Relaxed surfaces of Ti2CN (Fd-3m)

Miller indices refer to the conventional cell with roughly a = 8.6 Å. A slab's termination, or an adsorbate's site, needn't be the most stable one. Unless it was free, the lattice is the bulk crystal's, which may come from another functional.

A (100) slab (12 C, 12 N and 24 Ti atoms), relaxed in r2SCAN:
48
Lattice="6.0516 0 0 0 6.0516 0 0 0 25.4105" pbc="T T F"
C 1.513 1.504 7.32
C 1.513 4.547 7.32
N 4.539 1.506 7.36
Ti 3.03 3.026 7.445
Ti 6.047 3.026 7.445
N 4.539 4.545 7.36
Ti 0.006 0 7.477
Ti 3.02 0 7.477
N 0.003 0 9.467
N 3.022 0 9.467
Ti 1.513 1.532 9.519
Ti 4.539 1.529 9.522
C 0.002 3.026 9.481
C 3.024 3.026 9.481
Ti 1.513 4.52 9.519
Ti 4.539 4.522 9.522
Ti 3.036 0 11.644
Ti 6.042 0 11.644
N 1.513 1.513 11.637
C 4.539 1.513 11.644
Ti 3.036 3.026 11.626
Ti 6.041 3.026 11.626
N 1.513 4.539 11.637
C 4.539 4.539 11.644
C 0 0 13.766
C 3.026 0 13.766
Ti 1.513 1.502 13.784
Ti 4.539 1.503 13.767
N 0 3.026 13.773
N 3.026 3.026 13.773
Ti 1.513 4.549 13.784
Ti 4.539 4.548 13.767
Ti 0.016 0 15.889
Ti 3.009 0 15.889
C 1.513 1.515 15.929
N 4.539 1.516 15.944
Ti 0.019 3.026 15.892
Ti 3.007 3.026 15.892
C 1.513 4.537 15.929
N 4.539 4.535 15.944
Ti 4.539 1.519 17.933
Ti 4.539 4.533 17.933
Ti 1.513 1.508 17.965
Ti 1.513 4.543 17.965
N 3.032 0 18.051
N 6.045 0 18.051
C 3.034 3.026 18.09
C 6.043 3.026 18.09
